Relaxed structures: Cmcm TaB(010) on Fm-3m Cu(110)

5 cells of TaB(010) on 6 of Cu(110), with [10-2] along [001]; the film is strained by +4.8% and +0.0% in the plane and −0.9% along its normal. The learned potential PET-MAD placed the film on the substrate, for up to three pairs of terminations. DFT then relaxed up to 6 Å on each side of the interface, with the rest of the substrate held and the rest of the film rigid, and the same atoms of each slab alone.

The interface (30 B, 60 Cu and 30 Ta atoms), relaxed in r2SCAN+rVV10:
120
Lattice="0 7.1388 0 -7.5718 0 0 0 0 38.4" pbc="T T F"
Cu -6.306 1.783 7.2
Cu -3.782 1.783 7.2
Cu -1.258 1.783 7.2
Cu -6.306 5.352 7.2
Cu -3.782 5.352 7.2
Cu -1.258 5.352 7.2
Cu -7.568 3.568 8.335
Cu -5.044 3.568 8.335
Cu -2.52 3.568 8.335
Cu -7.568 7.137 8.335
Cu -5.044 7.137 8.335
Cu -2.52 7.137 8.335
Cu -6.305 1.785 9.632
Cu -3.781 1.785 9.632
Cu -1.257 1.785 9.632
Cu -6.305 5.354 9.632
Cu -3.781 5.354 9.632
Cu -1.257 5.354 9.632
Cu -7.57 0 10.867
Cu -5.046 0 10.867
Cu -2.523 0 10.867
Cu -7.57 3.569 10.867
Cu -5.046 3.569 10.867
Cu -2.523 3.569 10.867
Cu -6.31 1.785 12.106
Cu -3.786 1.785 12.106
Cu -1.262 1.785 12.106
Cu -6.31 5.354 12.106
Cu -3.786 5.354 12.106
Cu -1.262 5.354 12.106
Cu -5.061 3.58 13.285
Cu -5.063 7.128 13.336
Cu -0.021 0.033 13.418
Cu -0.002 3.54 13.445
Cu -2.508 3.586 13.385
Cu -2.501 7.125 13.384
Cu -3.791 1.783 14.496
Cu -6.386 5.381 14.614
Cu -3.747 5.374 14.625
Cu -6.314 1.755 14.726
Cu -1.306 1.812 14.736
Cu -1.241 5.332 14.749
Cu -5.099 3.653 15.634
Cu -5.066 7.041 15.796
Cu -2.513 7.136 15.932
Cu -0.08 0.084 16.005
Cu -2.568 3.639 15.96
Cu -0.018 3.405 16.106
Cu -3.915 1.785 16.766
Cu -6.502 5.348 17.077
Cu -3.786 5.492 17.229
Cu -1.299 5.339 17.32
Cu -1.572 1.915 17.494
Cu -6.1 0.988 17.681
Cu -5.083 3.488 17.924
Cu -0.657 0.048 18.753
Cu -7.232 2.861 18.762
Cu -2.58 3.989 18.786
Cu -3.891 1.395 18.971
Cu -5.354 5.824 18.985
Ta -0.17 4.978 20.211
Ta -3.077 6.383 20.232
Ta -6.187 0.739 20.313
Ta -1.653 2.072 20.293
Ta -4.702 3.551 20.36
B -2.408 4.229 21.032
B -0.869 7.111 21.041
B -3.909 1.386 21.089
B -6.971 2.853 21.055
B -5.437 5.712 21.079
B -0.134 1.41 22.048
B -6.22 4.278 22.041
B -1.638 5.677 22.016
B -4.654 7.109 22.041
B -3.16 2.819 22.058
Ta -2.386 0.677 22.767
Ta -5.445 2.12 22.778
Ta -0.898 3.549 22.756
Ta -3.906 4.975 22.759
Ta -6.957 6.405 22.761
Ta -0.133 1.406 24.587
Ta -3.16 2.829 24.585
Ta -6.189 4.263 24.586
Ta -1.646 5.684 24.586
Ta -4.675 7.114 24.584
B -2.403 0.689 25.292
B -5.432 2.117 25.292
B -0.889 3.545 25.292
B -3.918 4.973 25.292
B -6.946 6.4 25.292
B -6.189 0.69 26.351
B -1.646 2.118 26.351
B -4.675 3.546 26.351
B -0.132 4.974 26.351
B -3.161 6.401 26.351
Ta -3.918 1.405 27.054
Ta -6.947 2.832 27.054
Ta -2.404 4.26 27.054
Ta -5.432 5.688 27.054
Ta -0.889 7.116 27.054
Ta -6.188 0.688 28.859
Ta -1.645 2.115 28.859
Ta -4.674 3.543 28.859
Ta -0.131 4.971 28.859
Ta -3.159 6.399 28.859
B -3.916 1.403 29.587
B -6.945 2.831 29.587
B -2.402 4.259 29.587
B -5.43 5.687 29.587
B -0.887 7.114 29.587
B -0.131 1.403 30.615
B -3.16 2.831 30.615
B -6.189 4.258 30.615
B -1.646 5.686 30.615
B -4.674 7.114 30.615
Ta -2.405 0.688 31.288
Ta -5.434 2.116 31.288
Ta -0.891 3.543 31.288
Ta -3.919 4.971 31.288
Ta -6.948 6.399 31.288

The strained slab of Cmcm TaB(010) alone (30 B and 30 Ta atoms), relaxed in r2SCAN+rVV10:
60
Lattice="0 7.1388 0 -7.5718 0 0 0 0 24" pbc="T T F"
Ta -6.181 0.699 6.522
Ta -1.639 2.13 6.521
Ta -4.668 3.559 6.521
Ta -0.123 4.983 6.52
Ta -3.157 6.411 6.521
B -3.911 1.415 7.212
B -6.939 2.842 7.213
B -2.396 4.271 7.213
B -5.425 5.698 7.215
B -0.882 7.125 7.211
B -0.124 1.415 8.22
B -3.154 2.843 8.22
B -6.182 4.27 8.222
B -1.639 5.698 8.219
B -4.668 7.126 8.222
Ta -2.396 0.701 8.928
Ta -5.425 2.129 8.93
Ta -0.882 3.556 8.929
Ta -3.911 4.984 8.93
Ta -6.939 6.412 8.93
Ta -0.125 1.415 10.772
Ta -3.153 2.843 10.772
Ta -6.182 4.27 10.773
Ta -1.639 5.698 10.772
Ta -4.668 7.126 10.773
B -2.396 0.7 11.472
B -5.425 2.128 11.472
B -0.882 3.556 11.472
B -3.91 4.984 11.472
B -6.939 6.411 11.472
B -6.182 0.701 12.532
B -1.639 2.129 12.532
B -4.668 3.557 12.532
B -0.125 4.985 12.532
B -3.154 6.413 12.532
Ta -3.911 1.416 13.234
Ta -6.939 2.843 13.234
Ta -2.396 4.271 13.234
Ta -5.425 5.699 13.234
Ta -0.882 7.127 13.234
Ta -6.181 0.699 15.04
Ta -1.638 2.126 15.04
Ta -4.667 3.554 15.04
Ta -0.124 4.982 15.04
Ta -3.152 6.41 15.04
B -3.909 1.415 15.768
B -6.938 2.842 15.768
B -2.394 4.27 15.768
B -5.423 5.698 15.768
B -0.88 7.126 15.768
B -0.124 1.414 16.796
B -3.153 2.842 16.796
B -6.181 4.27 16.796
B -1.638 5.697 16.796
B -4.667 7.125 16.796
Ta -2.398 0.699 17.469
Ta -5.427 2.127 17.469
Ta -0.883 3.555 17.469
Ta -3.912 4.982 17.469
Ta -6.941 6.41 17.469

The interface (30 B, 60 Cu and 30 Ta atoms), relaxed in r2SCAN+rVV10:
120
Lattice="0 7.1388 0 -7.5718 0 0 0 0 38.4" pbc="T T F"
Cu -6.306 1.783 7.163
Cu -3.782 1.783 7.163
Cu -1.258 1.783 7.163
Cu -6.306 5.352 7.163
Cu -3.782 5.352 7.163
Cu -1.258 5.352 7.163
Cu -7.568 3.568 8.298
Cu -5.044 3.568 8.298
Cu -2.52 3.568 8.298
Cu -7.568 7.137 8.298
Cu -5.044 7.137 8.298
Cu -2.52 7.137 8.298
Cu -6.305 1.785 9.596
Cu -3.781 1.785 9.596
Cu -1.257 1.785 9.596
Cu -6.305 5.354 9.596
Cu -3.781 5.354 9.596
Cu -1.257 5.354 9.596
Cu -7.57 0 10.831
Cu -5.046 0 10.831
Cu -2.523 0 10.831
Cu -7.57 3.569 10.831
Cu -5.046 3.569 10.831
Cu -2.523 3.569 10.831
Cu -6.31 1.785 12.069
Cu -3.786 1.785 12.069
Cu -1.262 1.785 12.069
Cu -6.31 5.354 12.069
Cu -3.786 5.354 12.069
Cu -1.262 5.354 12.069
Cu -5.053 3.587 13.363
Cu -2.513 3.586 13.365
Cu -0.006 3.575 13.358
Cu -5.045 7.121 13.364
Cu -2.521 7.133 13.357
Cu -0.013 7.123 13.365
Cu -6.309 1.765 14.514
Cu -3.785 1.805 14.513
Cu -1.262 1.785 14.543
Cu -6.344 5.356 14.563
Cu -3.763 5.351 14.563
Cu -1.268 5.355 14.629
Cu -7.548 3.744 15.938
Cu -5.016 3.82 15.936
Cu -5.096 6.885 15.938
Cu -2.564 6.967 15.935
Cu -2.534 3.717 16.016
Cu -0.006 6.994 16.015
Cu -3.867 1.691 16.802
Cu -6.256 1.879 16.804
Cu -1.275 1.785 16.861
Cu -1.275 5.358 17.518
Cu -3.646 5.211 17.898
Cu -6.477 5.501 17.899
Cu -4.846 0.149 18.32
Cu -5.28 3.425 18.319
Cu -2.267 0.254 18.39
Cu -0.289 3.319 18.389
Cu -7.305 0.756 18.456
Cu -2.821 2.817 18.455
B -1.278 1.787 19.793
B -7.315 4.646 19.916
B -2.811 6.066 19.916
B -5.869 0.35 20.047
B -4.258 3.224 20.047
Ta -5.063 5.357 20.436
Ta -3.576 1.099 20.504
Ta -6.55 2.475 20.504
Ta -2.001 3.993 20.484
Ta -0.554 6.72 20.485
Ta -5.828 0.348 22.339
Ta -1.277 1.787 22.271
Ta -4.298 3.226 22.339
Ta -7.321 4.633 22.312
Ta -2.805 6.081 22.313
B -3.552 1.079 22.993
B -6.574 2.495 22.993
B -2.029 3.932 22.982
B -5.063 5.357 22.978
B -0.525 6.781 22.983
B -7.343 1.079 24.09
B -2.784 2.496 24.09
B -5.82 3.929 24.102
B -1.277 5.357 24.082
B -4.307 6.784 24.102
Ta -2.032 0.36 24.784
Ta -5.063 1.787 24.794
Ta -0.522 3.215 24.784
Ta -3.545 4.645 24.791
Ta -6.581 6.069 24.791
Ta -7.335 1.074 26.596
Ta -2.792 2.501 26.596
Ta -5.821 3.929 26.596
Ta -1.278 5.357 26.596
Ta -4.306 6.785 26.596
B -2.034 0.359 27.294
B -5.063 1.787 27.294
B -0.52 3.214 27.294
B -3.548 4.642 27.294
B -6.577 6.07 27.294
B -5.82 0.359 28.395
B -1.277 1.786 28.395
B -4.306 3.214 28.395
B -7.335 4.642 28.395
B -2.792 6.07 28.395
Ta -3.547 1.073 29.042
Ta -6.575 2.5 29.042
Ta -2.032 3.928 29.042
Ta -5.061 5.356 29.042
Ta -0.518 6.784 29.042
Ta -5.821 0.358 30.947
Ta -1.278 1.786 30.947
Ta -4.306 3.214 30.947
Ta -7.335 4.642 30.947
Ta -2.792 6.069 30.947
B -3.549 1.071 31.306
B -6.578 2.499 31.306
B -2.035 3.927 31.306
B -5.064 5.354 31.306
B -0.521 6.782 31.306

The strained slab of Cmcm TaB(010) alone (30 B and 30 Ta atoms), relaxed in r2SCAN+rVV10:
60
Lattice="0 7.1388 0 -7.5718 0 0 0 0 25.6" pbc="T T F"
B -5.821 0.362 7.133
B -1.278 1.79 7.133
B -4.307 3.218 7.133
B -7.336 4.646 7.133
B -2.793 6.073 7.133
Ta -3.55 1.076 7.538
Ta -6.578 2.504 7.538
Ta -2.035 3.932 7.538
Ta -5.064 5.36 7.538
Ta -0.521 6.787 7.538
Ta -5.821 0.363 9.439
Ta -1.278 1.79 9.439
Ta -4.307 3.218 9.439
Ta -7.335 4.646 9.439
Ta -2.792 6.074 9.439
B -3.55 1.076 10.068
B -6.578 2.504 10.068
B -2.035 3.932 10.068
B -5.064 5.36 10.068
B -0.521 6.787 10.068
B -7.335 1.076 11.204
B -2.792 2.504 11.204
B -5.821 3.932 11.204
B -1.278 5.36 11.204
B -4.307 6.787 11.204
Ta -2.035 0.363 11.892
Ta -5.064 1.79 11.892
Ta -0.521 3.218 11.892
Ta -3.549 4.646 11.892
Ta -6.578 6.074 11.892
Ta -7.336 1.077 13.7
Ta -2.793 2.505 13.7
Ta -5.821 3.932 13.7
Ta -1.278 5.36 13.7
Ta -4.307 6.788 13.7
B -2.035 0.362 14.398
B -5.064 1.79 14.398
B -0.52 3.218 14.398
B -3.549 4.645 14.398
B -6.578 6.073 14.398
B -5.821 0.362 15.5
B -1.278 1.79 15.5
B -4.307 3.217 15.5
B -7.335 4.645 15.5
B -2.792 6.073 15.5
Ta -3.547 1.076 16.147
Ta -6.576 2.504 16.147
Ta -2.033 3.931 16.147
Ta -5.062 5.359 16.147
Ta -0.519 6.787 16.147
Ta -5.822 0.361 18.051
Ta -1.279 1.789 18.051
Ta -4.307 3.217 18.051
Ta -7.336 4.645 18.051
Ta -2.793 6.072 18.051
B -3.55 1.074 18.41
B -6.579 2.502 18.41
B -2.036 3.93 18.41
B -5.064 5.358 18.41
B -0.521 6.785 18.41
